Relaxed structures from a DFT study of interstitial H at the antiphase boundary on (110) in GaP (F-43m); after sliding sideways from the ideal structure

They can include metastable forms, forms that only their symmetry keeps from distorting, and reference structures, such as a clean host or a free molecule. Many lattices were held, and may come from another functional. Learned potentials proposed many of the starting structures, and made any amorphous part.

A periodic cell with the fault and a point defect at one site (108 Ga, 1 H and 108 P atoms, charge +1), relaxed in r2SCAN:
217
Lattice="0 10.9329 0 -11.5961 0 0 0 0 34.8195" pbc="T T T"
Ga -9.659 2.955 0.936
Ga -5.795 2.952 0.942
Ga -1.93 2.955 0.936
P -11.592 4.318 0.933
P -7.726 4.318 0.932
P -3.863 4.318 0.931
Ga -9.657 8.418 0.941
Ga -5.794 8.422 0.938
Ga -1.932 8.418 0.94
P -11.593 9.779 0.912
P -7.728 9.784 0.93
P -3.862 9.784 0.93
Ga -11.593 0.226 2.805
Ga -7.724 0.217 2.844
Ga -3.865 0.217 2.844
Ga -11.593 5.689 2.847
Ga -7.722 5.692 2.842
Ga -3.867 5.69 2.842
P -9.657 1.585 2.888
P -5.795 1.584 2.893
P -1.932 1.585 2.888
P -9.659 7.053 2.896
P -5.794 7.058 2.889
P -1.93 7.053 2.895
P -11.594 9.77 4.72
Ga -9.642 3.001 4.792
Ga -5.795 2.959 4.824
Ga -1.947 2.998 4.793
P -11.593 4.331 4.774
P -7.713 4.341 4.771
P -3.876 4.34 4.772
Ga -9.637 8.428 4.83
Ga -5.795 8.423 4.828
Ga -1.953 8.428 4.829
P -7.721 9.795 4.775
P -3.87 9.795 4.775
Ga -11.593 0.366 6.459
P -9.602 1.568 6.741
P -1.99 1.565 6.744
P -1.927 6.969 6.75
Ga -7.713 0.077 6.789
Ga -3.881 0.076 6.79
P -5.797 1.515 6.759
Ga -11.594 5.547 6.794
Ga -7.723 5.553 6.794
Ga -3.868 5.552 6.795
P -9.665 6.97 6.751
P -5.796 6.978 6.757
H -11.566 10.243 7.716
P -9.665 2.6 8.695
P -5.797 2.591 8.689
P -1.928 2.6 8.696
Ga -11.595 4.022 8.653
Ga -7.724 4.017 8.65
Ga -3.87 4.017 8.651
P -9.603 8.001 8.705
P -1.99 8.004 8.702
P -5.797 8.054 8.687
Ga -7.714 9.492 8.656
Ga -3.882 9.492 8.657
Ga -11.594 9.203 8.986
Ga -9.639 1.142 10.615
Ga -5.798 1.146 10.617
Ga -1.957 1.142 10.616
Ga -5.798 6.609 10.621
P -7.716 5.228 10.675
P -3.879 5.229 10.674
P 0 5.237 10.672
Ga -9.645 6.568 10.653
Ga -1.949 6.57 10.652
P -7.724 10.707 10.671
P -3.872 10.707 10.671
P 0 10.734 10.722
P -9.663 2.517 12.549
P -5.798 2.511 12.557
P -1.934 2.517 12.55
Ga -7.726 3.878 12.605
Ga -3.871 3.879 12.604
Ga -0.001 3.88 12.6
P -9.662 7.985 12.556
P -5.799 7.985 12.552
P -1.936 7.985 12.556
Ga -0.001 9.344 12.638
Ga -7.728 9.352 12.602
Ga -3.87 9.352 12.602
Ga -5.799 1.148 14.507
Ga -9.662 1.152 14.504
Ga -1.937 1.152 14.505
P -7.731 5.252 14.514
P -3.867 5.253 14.514
P -0.001 5.252 14.512
Ga -9.664 6.615 14.508
Ga -5.799 6.618 14.504
Ga -1.935 6.615 14.508
P -7.732 10.719 14.515
P -3.867 10.718 14.515
P -0.002 10.724 14.531
P -9.665 2.521 16.436
P -5.8 2.519 16.437
P -1.935 2.521 16.436
Ga -7.732 3.886 16.444
Ga -3.868 3.886 16.444
Ga -0.002 3.886 16.443
P -9.665 7.985 16.439
P -5.8 7.986 16.436
P -1.934 7.985 16.439
Ga -7.733 9.351 16.444
Ga -3.867 9.351 16.444
Ga -0.002 9.349 16.454
Ga -9.664 1.154 18.382
Ga -5.799 1.153 18.383
Ga -1.935 1.154 18.382
P -7.732 5.256 18.36
P -3.868 5.256 18.36
P -0.002 5.255 18.359
Ga -9.665 6.619 18.384
Ga -5.8 6.62 18.382
Ga -1.935 6.618 18.384
P -7.732 10.723 18.359
P -3.867 10.722 18.359
P -0.002 10.724 18.364
P -9.665 2.523 20.319
P -5.8 2.522 20.32
P -1.934 2.523 20.319
Ga -7.732 3.887 20.284
Ga -3.867 3.887 20.284
Ga -0.002 3.887 20.283
P -9.665 7.989 20.32
P -5.8 7.99 20.319
P -1.934 7.989 20.32
Ga -7.733 9.354 20.284
Ga -3.867 9.354 20.284
Ga -0.002 9.354 20.287
P -7.732 5.248 22.2
P -3.867 5.248 22.2
P -0.001 5.248 22.199
P -7.732 10.715 22.2
P -3.867 10.715 22.2
P -0.002 10.715 22.201
Ga -9.665 1.139 22.256
Ga -5.8 1.139 22.257
Ga -1.934 1.139 22.256
Ga -9.665 6.605 22.257
Ga -5.799 6.606 22.256
Ga -1.934 6.605 22.257
P -9.664 2.596 24.17
P -5.799 2.595 24.17
P -1.933 2.596 24.17
Ga -7.731 4.011 24.211
Ga -3.866 4.011 24.211
Ga 0 4.011 24.211
P -9.664 8.061 24.17
P -5.798 8.062 24.17
P -1.933 8.061 24.17
Ga -7.731 9.478 24.211
Ga -3.866 9.478 24.211
Ga 0 9.477 24.211
Ga -7.731 0.093 26.053
Ga -3.866 0.093 26.053
Ga 0 0.093 26.052
P -9.664 1.509 26.093
P -5.798 1.509 26.094
P -1.933 1.509 26.093
Ga -7.731 5.56 26.053
Ga -3.866 5.56 26.053
Ga 0 5.56 26.053
P -9.664 6.975 26.094
P -5.798 6.976 26.094
P -1.933 6.975 26.094
Ga -9.662 2.965 28.007
Ga -5.797 2.965 28.007
Ga -1.932 2.965 28.007
Ga -9.662 8.432 28.007
Ga -5.797 8.432 28.007
Ga -1.932 8.431 28.007
P -7.729 4.323 28.064
P -3.864 4.323 28.064
P 0.001 4.323 28.064
P -11.595 9.789 28.062
P -7.73 9.789 28.064
P -3.864 9.789 28.064
P -9.662 1.582 29.944
P -5.796 1.582 29.945
P -1.931 1.582 29.944
P -9.661 7.049 29.945
P -5.796 7.049 29.944
P -1.931 7.049 29.945
Ga -11.594 0.218 29.977
Ga -7.729 0.217 29.98
Ga -3.864 0.217 29.98
Ga -11.594 5.685 29.98
Ga -7.729 5.684 29.98
Ga -3.864 5.684 29.98
Ga -9.661 2.954 31.88
Ga -5.796 2.952 31.882
Ga -1.93 2.954 31.88
P -11.593 4.317 31.905
P -7.728 4.316 31.904
P -3.863 4.316 31.904
Ga -9.66 8.418 31.882
Ga -5.795 8.419 31.882
Ga -1.931 8.418 31.882
P -11.594 9.781 31.899
P -7.728 9.782 31.905
P -3.863 9.782 31.905
Ga -11.593 0.222 33.809
Ga -7.728 0.22 33.821
Ga -3.862 0.221 33.821
P -9.66 1.586 33.825
P -5.795 1.586 33.828
P -1.929 1.586 33.825
Ga -11.593 5.686 33.822
Ga -7.726 5.685 33.821
Ga -3.863 5.685 33.821
P -9.659 7.051 33.828
P -5.795 7.052 33.827
P -1.93 7.05 33.828

A periodic cell with the fault and a point defect at one site (108 Ga, 1 H and 108 P atoms, charge +1), relaxed in r2SCAN:
217
Lattice="0 10.9329 0 -11.5961 0 0 0 0 34.8195" pbc="T T T"
Ga -9.664 2.963 0.863
Ga -5.794 2.953 0.933
Ga -1.937 2.953 0.932
P -7.727 4.322 0.918
P -3.865 4.321 0.929
P -0.004 4.322 0.918
Ga -9.664 8.424 0.934
Ga -5.791 8.425 0.928
Ga -1.94 8.425 0.928
P -7.729 9.785 0.927
P -3.866 9.793 0.92
P -0.003 9.785 0.926
Ga -7.698 0.206 2.85
Ga -0.032 0.206 2.85
P -9.663 1.548 2.799
Ga -7.709 5.729 2.808
Ga -0.022 5.729 2.808
Ga -3.865 0.199 2.854
P -5.787 1.583 2.885
P -1.943 1.583 2.885
Ga -3.865 5.679 2.85
P -9.663 7.064 2.89
P -5.78 7.072 2.887
P -1.95 7.073 2.887
Ga -9.663 3.254 4.344
Ga -5.782 2.943 4.82
Ga -1.948 2.944 4.82
P -3.865 4.326 4.784
P -7.683 4.373 4.752
P -0.047 4.373 4.752
Ga -9.663 8.428 4.839
Ga -5.798 8.423 4.844
Ga -1.931 8.423 4.844
P -11.593 9.794 4.786
P -7.733 9.794 4.787
P -3.865 9.786 4.79
H -9.653 2.407 6.094
Ga -7.641 0.028 6.831
Ga -0.087 0.029 6.83
Ga -3.865 0.082 6.806
P -5.788 1.519 6.765
P -1.941 1.52 6.765
Ga -11.575 5.548 6.821
Ga -7.75 5.548 6.821
Ga -3.864 5.547 6.808
P -9.662 6.981 6.764
P -5.804 6.961 6.765
P -1.925 6.961 6.765
P -9.662 1.329 7.043
P -5.792 2.584 8.701
P -1.937 2.584 8.701
Ga -7.72 3.996 8.673
Ga -3.864 4.012 8.662
Ga -0.009 3.997 8.673
P -9.662 8.05 8.698
P -5.786 8.032 8.701
P -1.942 8.033 8.7
Ga -7.713 9.44 8.691
Ga -0.015 9.442 8.69
Ga -3.864 9.469 8.658
P -9.663 2.58 8.833
Ga -5.793 1.13 10.63
Ga -1.935 1.13 10.63
Ga -9.662 6.599 10.629
Ga -5.79 6.592 10.633
Ga -1.938 6.593 10.632
Ga -9.662 1.105 10.717
P -7.729 5.241 10.674
P -3.864 5.231 10.677
P 0.001 5.241 10.674
P -7.722 10.697 10.685
P -3.864 10.7 10.669
P -0.006 10.697 10.685
P -9.662 2.52 12.599
P -5.797 2.514 12.555
P -1.931 2.514 12.555
Ga -7.725 3.882 12.604
Ga -3.864 3.877 12.604
Ga -0.002 3.882 12.604
P -9.662 7.982 12.556
P -5.793 7.979 12.557
P -1.935 7.979 12.558
Ga -7.724 9.34 12.611
Ga -3.864 9.347 12.6
Ga -0.003 9.34 12.61
Ga -9.662 1.145 14.533
Ga -5.797 1.148 14.506
Ga -1.931 1.148 14.506
P -3.864 5.248 14.516
P -7.728 5.253 14.516
P 0 5.253 14.516
Ga -9.662 6.615 14.505
Ga -5.794 6.614 14.507
Ga -1.934 6.614 14.507
P -7.728 10.716 14.52
P -3.864 10.718 14.513
P 0.001 10.716 14.52
P -5.797 2.518 16.437
P -1.931 2.518 16.437
Ga -7.728 3.885 16.444
Ga -3.864 3.883 16.444
Ga 0 3.885 16.444
P -9.662 7.985 16.438
P -5.795 7.985 16.438
P -1.933 7.985 16.439
Ga -7.728 9.348 16.446
Ga 0 9.349 16.446
Ga -3.864 9.352 16.442
P -9.662 2.521 16.453
Ga -9.662 1.152 18.39
Ga -5.797 1.152 18.381
Ga -1.931 1.152 18.381
P -7.729 5.257 18.359
P -3.864 5.255 18.359
P 0 5.257 18.359
Ga -9.662 6.619 18.381
Ga -5.796 6.619 18.381
Ga -1.933 6.619 18.381
P -7.73 10.722 18.361
P -3.864 10.723 18.358
P 0.001 10.722 18.361
P -9.663 2.525 20.323
P -5.797 2.523 20.318
P -1.932 2.523 20.318
Ga -7.729 3.888 20.281
Ga -3.865 3.887 20.281
Ga 0 3.888 20.281
P -9.663 7.99 20.318
P -5.797 7.99 20.319
P -1.933 7.99 20.318
Ga -7.73 9.353 20.282
Ga -3.865 9.355 20.28
Ga 0 9.353 20.282
P -3.865 5.249 22.197
P -7.73 5.25 22.197
P 0 5.25 22.197
P -7.73 10.716 22.198
P -3.865 10.716 22.196
P 0 10.716 22.198
Ga -9.663 1.139 22.254
Ga -5.798 1.14 22.252
Ga -1.932 1.14 22.252
Ga -9.663 6.607 22.252
Ga -5.797 6.606 22.252
Ga -1.933 6.607 22.252
P -9.664 2.597 24.165
P -5.798 2.597 24.166
P -1.933 2.597 24.166
Ga -7.731 4.012 24.205
Ga -3.866 4.012 24.206
Ga 0 4.012 24.205
P -9.664 8.063 24.166
P -5.798 8.063 24.166
P -1.933 8.063 24.166
Ga -7.731 9.478 24.206
Ga -3.866 9.479 24.205
Ga 0 9.478 24.206
Ga -7.731 0.095 26.046
Ga -3.866 0.095 26.046
Ga -0.001 0.095 26.046
Ga -7.731 5.562 26.045
Ga -3.866 5.561 26.046
Ga -0.001 5.562 26.045
P -9.664 1.51 26.087
P -5.799 1.511 26.089
P -1.933 1.511 26.089
P -9.664 6.977 26.089
P -5.798 6.977 26.089
P -1.934 6.977 26.089
Ga -9.664 2.968 27.993
Ga -5.799 2.968 27.999
Ga -1.933 2.968 27.999
Ga -9.664 8.434 27.999
Ga -5.798 8.434 27.999
Ga -1.934 8.434 27.999
P -7.732 4.325 28.057
P -3.866 4.324 28.059
P -0.001 4.325 28.057
P -7.731 9.791 28.059
P -3.866 9.792 28.058
P -0.002 9.791 28.059
P -9.664 1.582 29.927
P -5.799 1.585 29.938
P -1.934 1.585 29.938
P -9.664 7.052 29.938
P -5.798 7.051 29.937
P -1.935 7.051 29.937
Ga -7.73 0.219 29.972
Ga -3.866 0.22 29.972
Ga -0.002 0.219 29.972
Ga -7.731 5.689 29.969
Ga -3.866 5.686 29.973
Ga -0.002 5.689 29.969
Ga -9.664 2.958 31.851
Ga -5.799 2.956 31.872
Ga -1.933 2.956 31.872
P -7.731 4.319 31.893
P -3.866 4.318 31.899
P -0.001 4.319 31.893
Ga -9.664 8.421 31.874
Ga -5.797 8.42 31.872
Ga -1.936 8.42 31.872
P -7.73 9.782 31.898
P -3.866 9.786 31.898
P -0.002 9.782 31.898
Ga -7.725 0.219 33.813
Ga -3.866 0.226 33.812
Ga -0.007 0.219 33.812
P -9.664 1.578 33.785
P -5.799 1.59 33.819
P -1.933 1.59 33.819
Ga -7.729 5.691 33.806
Ga -3.866 5.687 33.815
Ga -0.002 5.691 33.806
P -9.664 7.055 33.822
P -5.797 7.054 33.819
P -1.935 7.054 33.819

A periodic cell with the fault and a point defect at one site (108 Ga, 1 H and 108 P atoms, charge +1), relaxed in r2SCAN:
217
Lattice="0 10.9329 0 -11.5961 0 0 0 0 34.8195" pbc="T T T"
Ga -9.671 2.943 0.935
Ga -5.804 2.942 0.938
Ga -1.938 2.944 0.936
P -7.737 4.306 0.929
P -3.873 4.305 0.928
P -0.006 4.308 0.927
Ga -9.67 8.41 0.938
Ga -5.805 8.409 0.939
Ga -1.941 8.41 0.937
P -7.737 9.774 0.931
P -3.873 9.774 0.929
P -0.007 9.772 0.928
Ga -7.736 0.21 2.845
Ga -3.867 0.215 2.838
Ga -0.008 0.208 2.841
Ga -7.739 5.677 2.839
Ga -3.874 5.673 2.84
Ga -0.01 5.679 2.837
P -9.671 1.573 2.886
P -5.804 1.575 2.89
P -1.936 1.578 2.886
P -9.67 7.04 2.888
P -5.805 7.04 2.891
P -1.945 7.038 2.884
Ga -9.692 2.966 4.802
Ga -5.797 2.958 4.816
Ga -1.946 2.955 4.816
P -7.741 4.305 4.766
P -3.873 4.321 4.773
P -0.018 4.322 4.766
Ga -9.667 8.424 4.812
Ga -5.79 8.449 4.799
Ga -1.947 8.416 4.811
P -7.736 9.788 4.774
P -3.862 9.799 4.767
P -0.014 9.766 4.758
P -9.695 1.455 6.694
P -5.81 1.514 6.746
P -1.947 1.506 6.742
Ga -7.713 5.638 6.689
P -5.764 7.015 6.733
P -1.935 6.979 6.748
Ga -0.045 0.044 6.766
Ga -7.727 0.072 6.793
Ga -3.875 0.085 6.785
Ga -3.859 5.555 6.779
Ga -0.008 5.561 6.765
P -9.673 6.98 6.752
Ga -3.835 4.023 8.64
Ga -0.09 4.05 8.629
Ga -7.276 4.337 8.646
Ga -7.732 9.472 8.642
Ga -3.864 9.485 8.639
Ga -0.016 9.467 8.642
P -9.95 2.377 8.66
P -5.745 2.56 8.695
P -1.952 2.569 8.679
P -1.941 8.05 8.681
P -9.666 8.06 8.679
P -5.794 8.066 8.679
H -8.766 3.156 8.765
Ga -5.803 1.127 10.645
Ga -1.949 1.134 10.622
Ga -9.668 6.618 10.596
Ga -1.926 6.608 10.61
Ga -5.752 6.655 10.636
Ga -9.7 1.044 10.69
P -11.588 5.238 10.659
P -3.856 5.244 10.662
P -7.7 5.29 10.711
P -7.731 10.695 10.661
P -3.873 10.703 10.662
P -0.042 10.665 10.677
P -9.667 2.519 12.541
P -1.934 2.518 12.546
P -9.665 7.977 12.544
P -5.788 2.516 12.556
Ga -7.718 3.866 12.602
Ga -3.86 3.891 12.593
Ga -0.006 3.885 12.591
P -5.788 8.004 12.57
P -1.942 7.971 12.554
Ga -7.735 9.347 12.599
Ga -0.014 9.327 12.611
Ga -3.856 9.361 12.601
Ga -9.664 1.149 14.502
Ga -5.797 1.146 14.508
Ga -1.93 1.154 14.502
P -7.734 5.248 14.507
P -3.869 5.247 14.513
P -0.002 5.249 14.507
Ga -9.667 6.613 14.498
Ga -5.799 6.613 14.505
Ga -1.939 6.61 14.505
P -7.732 10.719 14.509
P -3.861 10.723 14.515
P -0.001 10.717 14.509
P -9.666 2.517 16.432
P -5.801 2.516 16.437
P -1.933 2.518 16.435
Ga -7.733 3.882 16.441
Ga -3.868 3.88 16.442
Ga -0.002 3.884 16.439
P -9.666 7.982 16.43
P -5.801 7.983 16.434
P -1.934 7.982 16.433
Ga -7.734 9.349 16.44
Ga -3.866 9.348 16.441
Ga -0.002 9.349 16.44
Ga -9.667 1.148 18.379
Ga -5.802 1.148 18.381
Ga -1.936 1.149 18.379
P -7.734 5.253 18.355
P -3.869 5.252 18.356
P -0.003 5.253 18.355
Ga -9.667 6.616 18.378
Ga -5.801 6.616 18.38
Ga -1.936 6.616 18.38
P -7.735 10.717 18.356
P -3.868 10.718 18.357
P -0.003 10.718 18.356
P -9.668 2.518 20.315
P -5.802 2.518 20.317
P -1.937 2.518 20.316
Ga -7.735 3.883 20.28
Ga -3.869 3.883 20.281
Ga -0.004 3.883 20.28
P -9.667 7.984 20.316
P -5.802 7.985 20.317
P -1.937 7.984 20.317
Ga -7.735 9.349 20.281
Ga -3.869 9.349 20.282
Ga -0.004 9.349 20.281
P -7.736 5.242 22.197
P -3.87 5.243 22.197
P -0.005 5.242 22.196
P -7.736 10.709 22.197
P -3.87 10.709 22.197
P -0.005 10.709 22.197
Ga -9.668 1.134 22.253
Ga -5.803 1.134 22.255
Ga -1.938 1.134 22.254
Ga -9.669 6.6 22.254
Ga -5.803 6.6 22.255
Ga -1.938 6.6 22.254
P -9.669 2.589 24.167
P -5.804 2.589 24.168
P -1.939 2.589 24.167
Ga -7.737 4.005 24.209
Ga -3.872 4.005 24.209
Ga -0.006 4.005 24.208
P -9.669 8.055 24.167
P -5.804 8.055 24.168
P -1.939 8.055 24.167
Ga -7.737 9.471 24.209
Ga -3.871 9.472 24.209
Ga -0.006 9.472 24.208
Ga -7.736 0.087 26.051
Ga -3.871 0.087 26.051
Ga -0.006 0.087 26.051
P -9.669 1.502 26.091
P -5.804 1.503 26.091
P -1.938 1.503 26.091
Ga -7.736 5.553 26.051
Ga -3.871 5.553 26.051
Ga -0.006 5.553 26.05
P -9.669 6.969 26.091
P -5.804 6.969 26.091
P -1.938 6.969 26.091
Ga -9.669 2.958 28.005
Ga -5.804 2.958 28.006
Ga -1.939 2.958 28.006
Ga -9.669 8.425 28.006
Ga -5.804 8.425 28.006
Ga -1.939 8.425 28.006
P -7.737 4.316 28.062
P -3.871 4.316 28.062
P -0.006 4.316 28.061
P -7.737 9.782 28.062
P -3.871 9.782 28.062
P -0.006 9.782 28.062
P -9.669 1.574 29.942
P -5.804 1.574 29.942
P -1.939 1.574 29.942
P -9.67 7.041 29.942
P -5.804 7.041 29.942
P -1.939 7.04 29.942
Ga -7.737 0.21 29.979
Ga -3.871 0.21 29.979
Ga -0.006 0.21 29.979
Ga -7.737 5.676 29.979
Ga -3.871 5.676 29.979
Ga -0.006 5.676 29.978
Ga -9.67 2.944 31.88
Ga -5.805 2.943 31.88
Ga -1.939 2.943 31.88
P -7.737 4.307 31.903
P -3.872 4.307 31.903
P -0.007 4.307 31.902
Ga -9.67 8.41 31.88
Ga -5.805 8.41 31.88
Ga -1.939 8.41 31.879
P -7.737 9.774 31.903
P -3.872 9.773 31.902
P -0.006 9.773 31.902
Ga -7.738 0.209 33.821
Ga -3.873 0.209 33.82
Ga -0.007 0.209 33.819
P -9.67 1.575 33.824
P -5.805 1.575 33.825
P -1.939 1.575 33.824
Ga -7.737 5.677 33.82
Ga -3.872 5.676 33.82
Ga -0.007 5.678 33.819
P -9.67 7.043 33.825
P -5.805 7.042 33.825
P -1.94 7.042 33.824
